Relaxed structures from a DFT study of Si on Mo's site in free-standing monolayer 2H-MoTe2

They can include metastable forms and reference structures, such as a clean host or a free molecule. Learned potentials proposed many of the starting structures, and made any amorphous part.

A slab (Mo35SiTe72, charge -2), relaxed in r2SCAN+rVV10:
108
Lattice="21.2375 0 0 -10.6187 18.3922 0 0 0 20" pbc="T T F"
Te 8.657 17.261 7.973
Te 7.027 14.255 8.135
Te 5.238 17.351 8.135
Te 14.157 2.043 8.241
Te 17.719 2.097 8.232
Te 1.753 11.226 8.244
Te 5.287 11.215 8.225
Te 8.848 11.24 8.241
Te -0.02 14.298 8.244
Te 3.503 14.284 8.214
Te 10.675 14.297 8.23
Te 1.736 17.364 8.225
Te 3.507 2.026 8.349
Te 7.052 2.038 8.3
Te 10.604 2.042 8.258
Te 1.758 5.079 8.31
Te 5.29 5.089 8.299
Te 8.839 5.104 8.269
Te 12.39 5.112 8.255
Te 15.941 5.131 8.262
Te -1.766 5.168 8.264
Te -3.533 8.198 8.253
Te 0.002 8.169 8.286
Te 3.528 8.157 8.268
Te 7.07 8.163 8.259
Te 10.621 8.175 8.254
Te 14.165 8.179 8.257
Te -5.286 11.234 8.253
Te -1.769 11.241 8.257
Te 12.414 11.241 8.262
Te -7.026 14.28 8.264
Te -3.543 14.31 8.286
Te -5.341 17.375 8.31
Te -1.791 17.369 8.268
Te -0.09 2.027 8.445
Te -8.908 17.302 8.445
Mo 8.794 15.237 9.897
Mo 6.972 18.388 9.898
Mo 12.383 3.063 10.037
Mo 15.93 3.069 10.028
Mo 10.618 6.131 10.049
Mo 14.159 6.138 10.047
Mo 5.299 9.196 10.046
Mo 8.844 9.194 10.037
Mo 12.395 9.194 10.047
Mo 3.527 12.247 10.021
Mo 0 12.262 10.046
Mo 7.036 12.258 10.008
Mo 10.622 12.263 10.028
Mo 1.75 15.323 10.021
Mo 5.299 15.322 9.958
Mo -0.006 18.384 10.046
Mo 3.515 18.358 10.008
Mo 5.303 3.062 10.113
Mo 8.847 3.062 10.065
Mo -1.84 3.215 10.109
Mo -0.004 6.142 10.097
Mo 3.531 6.143 10.086
Mo 7.075 6.131 10.065
Mo -3.529 6.188 10.061
Mo -5.299 9.203 10.053
Mo -1.774 9.213 10.062
Mo 1.772 9.206 10.06
Mo -7.025 12.243 10.06
Mo -3.528 12.25 10.062
Mo -8.757 15.192 10.108
Mo -5.302 15.319 10.096
Mo -1.759 15.325 10.06
Mo -3.534 18.379 10.086
Mo 1.797 3.12 10.165
Mo -7.017 18.389 10.165
Si 0.732 0.423 10.338
Te 9.104 17.519 11.284
Te 10.632 2.037 11.84
Te 14.165 2.018 11.806
Te 17.68 1.973 11.791
Te 12.394 5.103 11.835
Te 15.933 5.103 11.828
Te 7.079 8.19 11.84
Te 10.616 8.183 11.835
Te 14.159 8.175 11.841
Te 12.386 11.247 11.828
Te 1.777 11.257 11.84
Te 5.302 11.255 11.826
Te 8.83 11.259 11.805
Te 0.018 14.303 11.84
Te 3.554 14.314 11.784
Te 7.075 14.339 11.768
Te 10.548 14.325 11.792
Te 1.779 17.357 11.825
Te 5.335 17.35 11.769
Te 7.097 2.039 11.877
Te 5.314 5.127 11.877
Te 8.855 5.113 11.85
Te -1.807 5.207 11.916
Te 1.778 5.164 11.921
Te -3.544 8.205 11.862
Te 0.002 8.206 11.861
Te 3.543 8.197 11.86
Te -5.286 11.222 11.862
Te -1.755 11.248 11.855
Te -7.014 14.225 11.915
Te -3.511 14.292 11.86
Te -5.258 17.351 11.921
Te -1.748 17.362 11.86
Te 3.557 2.054 11.952
Te -0.07 2.261 12.027
Te -8.695 17.202 12.027

A slab (Mo35SiTe72, charge -2), relaxed in r2SCAN+rVV10:
108
Lattice="21.2375 0 0 -10.6187 18.3922 0 0 0 20" pbc="T T F"
Te 3.545 2.047 8.211
Te 7.082 2.03 8.223
Te 10.619 2.039 8.208
Te 14.156 2.03 8.221
Te 17.694 2.047 8.21
Te 5.299 5.118 8.223
Te 8.847 5.107 8.211
Te 12.392 5.108 8.211
Te 15.94 5.118 8.222
Te -1.78 5.164 8.171
Te 1.781 5.163 8.172
Te -3.537 8.196 8.198
Te 0 8.181 8.228
Te 3.538 8.195 8.197
Te 7.076 8.176 8.207
Te 10.62 8.178 8.21
Te 14.164 8.177 8.209
Te -5.289 11.231 8.198
Te -1.763 11.244 8.199
Te 1.761 11.243 8.198
Te 5.289 11.229 8.194
Te 8.837 11.245 8.219
Te 12.403 11.245 8.221
Te -7.036 14.269 8.169
Te -3.534 14.302 8.227
Te -0.001 14.296 8.198
Te 3.532 14.3 8.223
Te 7.036 14.268 8.165
Te 10.62 14.301 8.208
Te -5.257 17.353 8.171
Te -1.753 17.358 8.197
Te 1.751 17.358 8.195
Te 5.255 17.352 8.166
Te 0 2.11 8.312
Te -8.79 17.337 8.308
Te 8.789 17.336 8.304
Si 0.001 0.001 10.003
Mo 3.702 0.007 10.002
Mo 17.534 0.005 9.998
Mo 5.307 3.064 10.003
Mo 8.856 3.062 10.002
Mo 12.382 3.062 10.001
Mo 15.931 3.064 10.001
Mo 1.857 3.202 10.004
Mo 19.382 3.204 10.003
Mo 0 6.119 10.003
Mo 7.08 6.139 10.002
Mo 10.62 6.131 10.001
Mo 14.159 6.139 10.001
Mo -3.515 6.181 10.002
Mo 3.516 6.181 10.002
Mo -5.3 9.202 10.002
Mo -1.78 9.217 10.002
Mo 1.781 9.216 10.001
Mo 5.301 9.201 9.999
Mo 8.843 9.192 9.999
Mo 12.396 9.193 10
Mo -3.526 12.242 10.002
Mo 3.527 12.241 9.998
Mo -7.023 12.258 10.001
Mo 0 12.261 10
Mo 7.023 12.256 9.997
Mo 10.619 12.265 9.999
Mo 8.772 15.183 9.997
Mo 12.465 15.184 10.001
Mo -5.319 15.333 10.002
Mo -1.747 15.326 10.001
Mo 1.746 15.325 9.998
Mo 5.318 15.332 9.997
Mo -3.508 18.347 10.002
Mo 3.507 18.346 9.999
Mo 0 18.382 10
Te -0.001 2.113 11.698
Te -8.79 17.336 11.695
Te 8.789 17.337 11.69
Te 3.545 2.046 11.794
Te 7.083 2.03 11.782
Te 10.62 2.039 11.794
Te 14.156 2.029 11.78
Te 17.693 2.044 11.791
Te 5.3 5.119 11.782
Te 8.847 5.108 11.792
Te 12.392 5.108 11.791
Te 15.94 5.118 11.781
Te -1.78 5.164 11.835
Te 1.781 5.164 11.835
Te -3.537 8.197 11.806
Te 0.001 8.182 11.777
Te 3.539 8.197 11.805
Te 7.076 8.178 11.793
Te 10.619 8.179 11.79
Te 14.163 8.177 11.794
Te -5.289 11.231 11.805
Te -1.762 11.245 11.803
Te 1.763 11.244 11.801
Te 5.29 11.231 11.802
Te 8.835 11.246 11.778
Te 12.401 11.246 11.78
Te -7.037 14.269 11.833
Te -3.533 14.302 11.776
Te 0 14.296 11.801
Te 3.533 14.301 11.772
Te 7.036 14.268 11.829
Te 10.617 14.301 11.789
Te -5.257 17.353 11.834
Te -1.751 17.358 11.805
Te 1.752 17.357 11.803
Te 5.255 17.351 11.829

A slab (Mo35SiTe72, charge -2, net moment 2 μB), relaxed in r2SCAN+rVV10:
108
Lattice="21.2375 0 0 -10.6187 18.3922 0 0 0 20" pbc="T T F"
Te 8.639 17.228 7.955
Te 7.004 14.244 8.121
Te 5.186 17.31 8.077
Te 14.172 2.035 8.226
Te 15.961 5.125 8.248
Te -1.745 5.211 8.217
Te 1.748 11.23 8.242
Te 5.287 11.212 8.224
Te 8.853 11.24 8.238
Te -0.028 14.3 8.239
Te 3.486 14.269 8.204
Te 10.672 14.302 8.244
Te 1.729 17.365 8.231
Te 3.51 2.036 8.345
Te 7.055 2.043 8.3
Te 10.609 2.044 8.252
Te 17.782 2.066 8.278
Te 1.766 5.101 8.32
Te 5.297 5.097 8.299
Te 8.848 5.105 8.264
Te 12.405 5.107 8.259
Te -3.529 8.196 8.266
Te 0.012 8.19 8.283
Te 3.535 8.167 8.264
Te 7.079 8.164 8.258
Te 10.629 8.174 8.252
Te 14.172 8.177 8.25
Te -5.285 11.235 8.25
Te -1.771 11.246 8.253
Te 12.419 11.24 8.263
Te -7.023 14.278 8.254
Te -3.546 14.313 8.286
Te -5.36 17.381 8.316
Te -1.8 17.373 8.263
Te -0.061 2.062 8.428
Te -8.949 17.307 8.452
Mo 8.753 15.23 9.892
Mo 5.272 15.312 9.95
Mo 6.906 18.258 9.867
Mo 12.4 3.045 10.031
Mo 15.926 3.074 10.012
Mo 10.625 6.13 10.046
Mo 14.186 6.137 10.042
Mo 5.305 9.195 10.045
Mo 8.852 9.196 10.036
Mo 12.403 9.188 10.045
Mo 3.522 12.243 10.019
Mo -0.007 12.268 10.045
Mo 7.038 12.257 10.004
Mo 10.624 12.256 10.028
Mo 1.745 15.315 10.017
Mo -0.018 18.39 10.043
Mo 3.535 18.357 9.999
Mo 5.304 3.07 10.112
Mo 8.857 3.067 10.062
Mo -1.762 3.334 10.109
Mo 7.086 6.131 10.064
Mo -3.51 6.162 10.06
Mo -0.009 6.17 10.098
Mo 3.543 6.16 10.086
Mo -5.305 9.206 10.051
Mo -1.762 9.224 10.062
Mo 1.782 9.217 10.061
Mo -7.019 12.248 10.06
Mo -3.528 12.25 10.06
Mo -8.731 15.201 10.109
Mo -5.311 15.315 10.094
Mo -1.761 15.331 10.058
Mo -3.541 18.382 10.083
Mo 3.574 0.014 10.165
Mo 1.816 3.135 10.169
Si 0.711 0.445 10.342
Te 9.094 17.504 11.28
Te 17.738 1.943 11.706
Te 10.639 2.039 11.838
Te 14.188 2.012 11.803
Te 8.866 5.114 11.85
Te 12.41 5.096 11.821
Te 15.948 5.087 11.828
Te -3.542 8.202 11.848
Te 7.088 8.191 11.838
Te 10.623 8.181 11.832
Te 14.165 8.17 11.842
Te 12.391 11.246 11.825
Te 1.773 11.264 11.841
Te 5.304 11.255 11.822
Te 8.832 11.26 11.805
Te 0.012 14.308 11.84
Te 3.541 14.304 11.784
Te 7.053 14.332 11.77
Te 10.544 14.335 11.773
Te 5.317 17.319 11.801
Te 1.778 17.362 11.808
Te 7.101 2.043 11.871
Te 5.322 5.135 11.876
Te 1.787 5.187 11.915
Te 0.013 8.228 11.866
Te 3.552 8.209 11.865
Te -5.284 11.222 11.862
Te -1.757 11.255 11.858
Te -7.008 14.224 11.923
Te -3.514 14.296 11.856
Te -5.275 17.357 11.912
Te -1.756 17.367 11.859
Te 3.565 2.062 11.957
Te -0.04 2.281 12.045
Te -1.787 5.25 11.965
Te -8.717 17.204 12.027

A slab (Mo35SiTe72, charge -2), relaxed in HSE06:
108
Lattice="21.0747 0 0 -10.5374 18.2512 0 0 0 20" pbc="T T F"
Te 8.602 17.134 7.995
Te 6.98 14.15 8.146
Te 5.207 17.221 8.145
Te 14.049 2.027 8.248
Te 17.58 2.084 8.233
Te 1.743 11.142 8.247
Te 5.249 11.131 8.229
Te 8.78 11.153 8.248
Te -0.016 14.19 8.247
Te 3.484 14.179 8.224
Te 10.594 14.182 8.232
Te 1.727 17.231 8.229
Te 3.487 2.013 8.345
Te 7.002 2.024 8.3
Te 10.526 2.028 8.26
Te 1.749 5.043 8.307
Te -1.752 5.127 8.269
Te 5.254 5.053 8.3
Te 8.774 5.066 8.272
Te 12.296 5.074 8.256
Te 15.82 5.094 8.266
Te -3.504 8.137 8.254
Te 0.005 8.105 8.289
Te 3.504 8.098 8.271
Te 7.019 8.102 8.26
Te 10.542 8.112 8.256
Te 14.059 8.117 8.261
Te -5.243 11.148 8.254
Te -1.752 11.156 8.261
Te 12.321 11.153 8.266
Te -6.975 14.17 8.268
Te -3.516 14.203 8.289
Te -5.296 17.245 8.307
Te -1.773 17.237 8.271
Te -0.082 2.017 8.445
Te -8.832 17.172 8.445
Mo 17.456 0.01 9.903
Mo 8.738 15.112 9.903
Mo 12.288 3.042 10.033
Mo 15.81 3.047 10.026
Mo 10.539 6.085 10.045
Mo 14.05 6.091 10.043
Mo -5.254 9.134 10.048
Mo 5.263 9.127 10.042
Mo 8.779 9.12 10.033
Mo 12.3 9.122 10.043
Mo 0.003 12.169 10.042
Mo 3.503 12.153 10.019
Mo 6.982 12.164 10.007
Mo 10.544 12.168 10.026
Mo 1.739 15.208 10.019
Mo 5.267 15.209 9.961
Mo -0.002 18.245 10.042
Mo 3.489 18.216 10.007
Mo 5.264 3.04 10.105
Mo 8.782 3.04 10.06
Mo -1.834 3.185 10.103
Mo -3.501 6.145 10.055
Mo 0.002 6.091 10.09
Mo 3.506 6.097 10.079
Mo 7.023 6.086 10.06
Mo -1.758 9.142 10.056
Mo 1.762 9.138 10.055
Mo -6.967 12.147 10.055
Mo -3.5 12.157 10.056
Mo -8.698 15.07 10.103
Mo -5.263 15.208 10.089
Mo -1.743 15.209 10.055
Mo -3.504 18.239 10.079
Mo 3.586 0.005 10.154
Mo 1.798 3.103 10.154
Si 0.712 0.409 10.32
Te 9.044 17.39 11.276
Te 10.552 2.023 11.829
Te 14.055 2.005 11.794
Te 17.541 1.965 11.788
Te 8.789 5.074 11.837
Te 12.3 5.065 11.824
Te 15.811 5.068 11.816
Te 0.005 8.14 11.845
Te 3.519 8.136 11.847
Te 7.028 8.127 11.829
Te 10.536 8.119 11.824
Te 14.053 8.113 11.827
Te -1.74 11.163 11.841
Te 1.765 11.171 11.829
Te 5.263 11.168 11.817
Te 8.764 11.17 11.794
Te 12.295 11.159 11.816
Te -3.486 14.186 11.844
Te 0.019 14.195 11.829
Te 3.531 14.206 11.774
Te 7.026 14.227 11.764
Te 10.472 14.208 11.789
Te -1.732 17.231 11.846
Te 1.766 17.225 11.816
Te 5.296 17.222 11.764
Te 3.533 2.04 11.937
Te 7.045 2.025 11.862
Te 1.77 5.124 11.908
Te 5.276 5.089 11.863
Te -1.792 5.165 11.899
Te -3.514 8.144 11.85
Te -5.242 11.136 11.85
Te -6.961 14.117 11.898
Te -5.215 17.222 11.907
Te -0.064 2.246 12.005
Te -8.624 17.073 12.004

A slab (Mo35SiTe72, charge -2), relaxed in HSE06:
108
Lattice="21.0747 0 0 -10.5374 18.2512 0 0 0 20" pbc="T T F"
Te 3.525 2.035 8.212
Te 7.031 2.014 8.228
Te 10.538 2.024 8.213
Te 14.045 2.013 8.229
Te 17.551 2.035 8.214
Te -1.769 5.123 8.174
Te 1.769 5.122 8.174
Te 5.259 5.082 8.227
Te 8.78 5.069 8.216
Te 12.296 5.069 8.216
Te 15.817 5.082 8.228
Te -3.511 8.136 8.201
Te 0 8.116 8.234
Te 3.511 8.136 8.201
Te 7.021 8.115 8.213
Te 10.537 8.115 8.217
Te 14.053 8.114 8.213
Te -5.248 11.144 8.202
Te 5.248 11.144 8.203
Te -1.749 11.159 8.204
Te 1.749 11.159 8.205
Te 8.766 11.157 8.23
Te 12.309 11.157 8.229
Te -6.986 14.159 8.176
Te -3.509 14.194 8.235
Te 0 14.187 8.205
Te 3.509 14.194 8.236
Te 6.985 14.159 8.177
Te 10.537 14.181 8.215
Te -5.217 17.222 8.175
Te -1.737 17.224 8.202
Te 1.737 17.224 8.203
Te 5.216 17.221 8.176
Te -0.001 2.094 8.324
Te -8.723 17.204 8.322
Te 8.721 17.203 8.321
Si 0 -0.002 10.002
Mo 3.679 0.018 10
Mo 17.394 0.017 10.001
Mo 5.269 3.042 9.998
Mo 8.791 3.04 9.999
Mo 12.285 3.04 9.999
Mo 15.806 3.042 10
Mo 1.856 3.178 9.999
Mo 19.22 3.179 10
Mo -3.488 6.138 9.999
Mo 0 6.066 9.998
Mo 3.488 6.138 9.998
Mo 7.027 6.093 9.999
Mo 10.538 6.084 9.999
Mo 14.048 6.093 9.999
Mo -5.26 9.131 9.999
Mo -1.768 9.148 9.998
Mo 1.768 9.147 9.999
Mo 5.26 9.131 10
Mo 8.775 9.12 10
Mo 12.3 9.12 10
Mo -3.5 12.148 9.999
Mo 3.5 12.147 10.001
Mo -6.966 12.162 10
Mo 0 12.168 9.999
Mo 6.966 12.162 10.002
Mo 10.537 12.167 10.002
Mo 8.713 15.056 10.002
Mo 12.362 15.057 10.001
Mo -5.284 15.219 10
Mo -1.732 15.209 9.999
Mo 1.732 15.209 10
Mo 5.284 15.218 10.002
Mo -3.478 18.204 9.999
Mo 0 18.242 9.999
Mo 3.478 18.203 10.001
Te 0.001 2.099 11.682
Te -8.721 17.205 11.681
Te 8.722 17.205 11.679
Te 3.525 2.036 11.786
Te 7.03 2.014 11.77
Te 10.537 2.024 11.786
Te 14.045 2.014 11.771
Te 17.551 2.035 11.787
Te -1.768 5.124 11.823
Te 1.769 5.123 11.823
Te 5.258 5.082 11.769
Te 8.779 5.069 11.782
Te 12.296 5.069 11.783
Te 15.817 5.082 11.77
Te -3.51 8.136 11.796
Te 0 8.116 11.763
Te 3.51 8.135 11.796
Te 7.021 8.114 11.786
Te 10.538 8.114 11.783
Te 14.054 8.114 11.786
Te -5.247 11.144 11.797
Te 5.247 11.144 11.798
Te -1.749 11.158 11.794
Te 1.748 11.158 11.794
Te 8.766 11.156 11.773
Te 12.309 11.157 11.772
Te -6.985 14.159 11.825
Te -3.509 14.194 11.764
Te 0 14.187 11.795
Te 3.509 14.194 11.766
Te 6.986 14.159 11.826
Te 10.537 14.182 11.788
Te -5.216 17.222 11.824
Te -1.737 17.224 11.796
Te 1.736 17.224 11.798
Te 5.216 17.222 11.826

A slab (Mo35SiTe72, charge -2, net moment 2 μB), relaxed in HSE06:
108
Lattice="21.0747 0 0 -10.5374 18.2512 0 0 0 20" pbc="T T F"
Te 8.574 17.094 7.967
Te 6.934 14.125 8.117
Te 5.135 17.171 8.072
Te 14.06 2.019 8.228
Te -1.729 5.172 8.219
Te 1.73 11.141 8.248
Te 5.24 11.121 8.227
Te 8.78 11.153 8.24
Te -0.033 14.188 8.243
Te 3.449 14.155 8.206
Te 1.709 17.23 8.234
Te 3.491 2.026 8.347
Te 7.005 2.029 8.306
Te 10.527 2.029 8.254
Te 17.646 2.053 8.287
Te 1.755 5.063 8.327
Te 5.259 5.06 8.306
Te 8.781 5.068 8.268
Te 12.311 5.07 8.264
Te 15.841 5.088 8.253
Te -3.503 8.133 8.273
Te 0.012 8.125 8.29
Te 3.506 8.103 8.269
Te 7.024 8.102 8.263
Te 10.548 8.113 8.256
Te 14.063 8.116 8.253
Te -5.245 11.15 8.257
Te -1.76 11.158 8.26
Te 12.325 11.155 8.268
Te -6.964 14.171 8.253
Te -3.52 14.206 8.293
Te 10.594 14.193 8.251
Te -1.787 17.24 8.267
Te -5.316 17.252 8.321
Te -0.05 2.045 8.442
Te -8.876 17.188 8.46
Mo 8.662 15.098 9.886
Mo 5.218 15.189 9.944
Mo 6.83 18.11 9.863
Mo 10.516 0.001 10.039
Mo 12.303 3.02 10.027
Mo 15.796 3.052 10.009
Mo 10.544 6.085 10.043
Mo 14.079 6.094 10.039
Mo -5.267 9.135 10.05
Mo 5.262 9.123 10.043
Mo 8.782 9.126 10.032
Mo 12.31 9.118 10.042
Mo 3.49 12.147 10.016
Mo -0.011 12.172 10.044
Mo 6.975 12.158 10
Mo 10.539 12.156 10.023
Mo 1.726 15.195 10.013
Mo 3.501 18.214 9.993
Mo 5.268 3.048 10.11
Mo 8.793 3.047 10.059
Mo -1.752 3.322 10.111
Mo -3.481 6.116 10.059
Mo -0.007 6.122 10.099
Mo 3.518 6.115 10.086
Mo 7.035 6.086 10.062
Mo 1.768 9.144 10.06
Mo -1.749 9.152 10.062
Mo -6.965 12.158 10.058
Mo -3.502 12.157 10.06
Mo -8.647 15.081 10.108
Mo -5.27 15.203 10.094
Mo -1.748 15.215 10.056
Mo -3.51 18.241 10.081
Mo 3.562 0.031 10.163
Mo 1.824 3.114 10.169
Si 0.665 0.42 10.338
Te 9.018 17.368 11.264
Te 17.596 1.925 11.693
Te 10.559 2.024 11.829
Te 14.076 1.993 11.791
Te 15.826 5.048 11.818
Te 8.801 5.077 11.841
Te 12.316 5.057 11.808
Te -3.517 8.14 11.84
Te 7.035 8.13 11.828
Te 10.542 8.12 11.821
Te 14.056 8.108 11.834
Te 1.757 11.176 11.832
Te 5.259 11.166 11.812
Te 8.76 11.175 11.794
Te 12.294 11.161 11.814
Te -3.487 14.189 11.847
Te 0.009 14.197 11.832
Te 3.506 14.192 11.775
Te 6.984 14.216 11.764
Te 10.461 14.223 11.756
Te 1.761 17.228 11.795
Te 5.265 17.179 11.794
Te 7.053 2.03 11.861
Te 1.777 5.149 11.909
Te 5.286 5.098 11.867
Te 3.525 8.146 11.857
Te 0.012 8.164 11.858
Te -5.245 11.136 11.853
Te -1.746 11.168 11.85
Te -6.949 14.115 11.923
Te -5.23 17.228 11.905
Te -1.741 17.235 11.851
Te 3.547 2.052 11.953
Te -0.029 2.265 12.033
Te -1.773 5.214 11.965
Te -8.642 17.086 12.016

A slab (Mo35SiTe72, charge -2), relaxed in HSE06:
108
Lattice="21.0747 0 0 -10.5374 18.2512 0 0 0 20" pbc="T T F"
Te 8.582 17.124 7.984
Te 6.945 14.134 8.124
Te 5.173 17.201 8.119
Te 14.05 2.027 8.242
Te 1.736 11.14 8.249
Te 5.241 11.124 8.233
Te 8.778 11.157 8.244
Te -0.024 14.188 8.248
Te 3.463 14.169 8.216
Te 1.716 17.231 8.234
Te 3.49 2.018 8.346
Te 7.004 2.026 8.306
Te 10.525 2.03 8.261
Te 17.596 2.077 8.256
Te 1.747 5.044 8.321
Te -1.746 5.148 8.251
Te 5.256 5.056 8.305
Te 8.776 5.069 8.272
Te 12.3 5.075 8.262
Te 15.825 5.095 8.266
Te -3.505 8.138 8.264
Te 0.005 8.113 8.293
Te 3.502 8.097 8.272
Te 7.019 8.103 8.263
Te 10.543 8.117 8.261
Te 14.059 8.119 8.26
Te -5.244 11.15 8.261
Te -1.756 11.156 8.262
Te 12.323 11.159 8.269
Te -6.957 14.169 8.254
Te -3.512 14.203 8.294
Te 10.594 14.199 8.254
Te -5.299 17.246 8.317
Te -1.777 17.239 8.27
Te -0.081 2.017 8.449
Te -8.834 17.178 8.45
Mo 8.669 15.113 9.893
Mo 6.881 18.2 9.891
Mo 12.292 3.036 10.034
Mo 15.799 3.051 10.024
Mo 10.539 6.087 10.047
Mo 14.057 6.096 10.045
Mo 5.259 9.121 10.044
Mo 8.776 9.129 10.035
Mo 12.306 9.126 10.045
Mo -0.004 12.169 10.046
Mo 3.493 12.152 10.019
Mo 6.979 12.164 10.005
Mo 10.539 12.16 10.025
Mo 1.731 15.202 10.019
Mo 5.239 15.197 9.955
Mo -0.012 18.249 10.044
Mo 3.489 18.217 10.004
Mo 5.265 3.044 10.11
Mo 8.786 3.046 10.063
Mo -1.8 3.241 10.11
Mo -3.494 6.139 10.061
Mo -0.007 6.103 10.096
Mo 3.509 6.101 10.084
Mo 7.028 6.087 10.063
Mo -5.261 9.134 10.052
Mo -1.757 9.147 10.062
Mo 1.763 9.139 10.059
Mo -6.967 12.158 10.061
Mo -3.498 12.157 10.062
Mo -8.639 15.076 10.11
Mo -5.26 15.201 10.096
Mo -1.743 15.213 10.059
Mo -3.503 18.239 10.083
Mo 3.584 0.02 10.162
Mo 1.806 3.095 10.163
Si 0.687 0.401 10.328
Te 9.027 17.382 11.279
Te 10.553 2.025 11.832
Te 14.06 2.002 11.797
Te 17.553 1.953 11.757
Te 8.793 5.078 11.843
Te 12.303 5.064 11.822
Te 15.814 5.064 11.819
Te 7.029 8.129 11.831
Te 10.536 8.124 11.823
Te 14.052 8.114 11.835
Te -1.742 11.164 11.85
Te 1.76 11.171 11.833
Te 5.259 11.166 11.813
Te 8.761 11.177 11.798
Te 12.292 11.165 11.818
Te 0.015 14.194 11.834
Te 3.516 14.199 11.778
Te 6.996 14.222 11.774
Te 10.466 14.226 11.76
Te 1.761 17.226 11.81
Te 5.275 17.203 11.778
Te 3.54 2.046 11.948
Te 7.049 2.028 11.864
Te 1.769 5.127 11.907
Te 5.279 5.093 11.866
Te -1.787 5.188 11.929
Te -3.517 8.145 11.851
Te 0.007 8.149 11.853
Te 3.518 8.137 11.853
Te -5.244 11.136 11.854
Te -6.942 14.114 11.926
Te -3.48 14.186 11.851
Te -5.215 17.223 11.909
Te -1.734 17.233 11.854
Te -0.059 2.248 12.016
Te -8.622 17.083 12.014

A slab (Mo35SiTe72, charge +2, net moment 2 μB), relaxed in HSE06:
108
Lattice="21.0747 0 0 -10.5374 18.2512 0 0 0 20" pbc="T T F"
Te 6.948 14.145 8.131
Te -6.965 14.164 8.138
Te 7.063 2.041 8.216
Te 10.547 2.037 8.206
Te 14.041 2.019 8.219
Te 17.532 2.033 8.215
Te -0.039 2.101 8.235
Te 3.586 2.07 8.166
Te -1.763 5.116 8.162
Te 1.788 5.08 8.196
Te 5.297 5.094 8.219
Te 8.802 5.081 8.204
Te 12.302 5.076 8.214
Te 15.805 5.088 8.214
Te -3.516 8.122 8.211
Te 0.008 8.102 8.233
Te 3.521 8.117 8.201
Te 7.036 8.113 8.201
Te 10.545 8.121 8.22
Te 14.051 8.118 8.195
Te 1.746 11.147 8.204
Te 5.259 11.136 8.219
Te -5.268 11.153 8.222
Te -1.756 11.152 8.201
Te 8.766 11.153 8.206
Te 12.294 11.164 8.219
Te -3.507 14.207 8.231
Te -0.008 14.188 8.209
Te 3.492 14.186 8.227
Te 10.526 14.206 8.235
Te -8.676 17.137 8.232
Te -1.735 17.243 8.199
Te 1.736 17.235 8.205
Te 5.196 17.196 8.15
Te -5.219 17.257 8.198
Te 8.688 17.192 8.389
Mo 7.066 0 10.003
Mo 10.537 0.011 10.002
Mo 17.344 0.001 9.999
Mo 3.641 0.08 10.004
Si 1.026 0.565 10.004
Mo 12.294 3.042 10.002
Mo 1.878 3.087 10.003
Mo 5.299 3.055 10.003
Mo 8.807 3.06 10.002
Mo 15.791 3.059 10.001
Mo -1.829 3.169 10.002
Mo 0.003 6.038 10.002
Mo -3.492 6.093 10.002
Mo 3.522 6.105 10.002
Mo 7.058 6.101 10.002
Mo 10.546 6.088 10.002
Mo 14.054 6.109 10.002
Mo -1.763 9.136 10.002
Mo 1.777 9.128 10.002
Mo 5.28 9.104 10.001
Mo 8.769 9.141 10.001
Mo 12.318 9.137 10.002
Mo 15.791 9.118 10.002
Mo 3.497 12.148 10.001
Mo -7.024 12.22 10.002
Mo -3.501 12.164 10.002
Mo -0.007 12.159 10.002
Mo 7.018 12.189 10
Mo 10.514 12.155 10.001
Mo 8.61 15.044 10
Mo -8.656 15.058 10.003
Mo -5.306 15.223 10.003
Mo -1.744 15.23 10.002
Mo 1.733 15.216 10.001
Mo 5.291 15.203 10
Mo 3.501 18.215 10.001
Te 8.691 17.193 11.607
Te 7.064 2.041 11.79
Te 10.548 2.037 11.798
Te 14.041 2.019 11.784
Te 17.531 2.031 11.787
Te -0.039 2.103 11.772
Te 3.586 2.071 11.841
Te -1.763 5.117 11.841
Te 1.788 5.081 11.809
Te 5.298 5.095 11.785
Te 8.802 5.081 11.8
Te 12.302 5.076 11.79
Te 15.805 5.088 11.789
Te -3.516 8.122 11.792
Te 0.008 8.102 11.77
Te 3.521 8.117 11.802
Te 7.036 8.114 11.803
Te 10.545 8.121 11.783
Te 14.051 8.118 11.808
Te 1.746 11.148 11.799
Te 5.259 11.136 11.783
Te -5.268 11.153 11.781
Te -1.756 11.152 11.802
Te 8.766 11.153 11.796
Te 12.294 11.164 11.784
Te -3.507 14.207 11.774
Te -0.007 14.188 11.795
Te 3.493 14.186 11.775
Te 10.524 14.206 11.768
Te -8.676 17.136 11.775
Te -1.735 17.243 11.805
Te 1.737 17.235 11.798
Te 5.198 17.196 11.85
Te -5.218 17.257 11.809
Te 6.948 14.146 11.869
Te -6.965 14.163 11.867
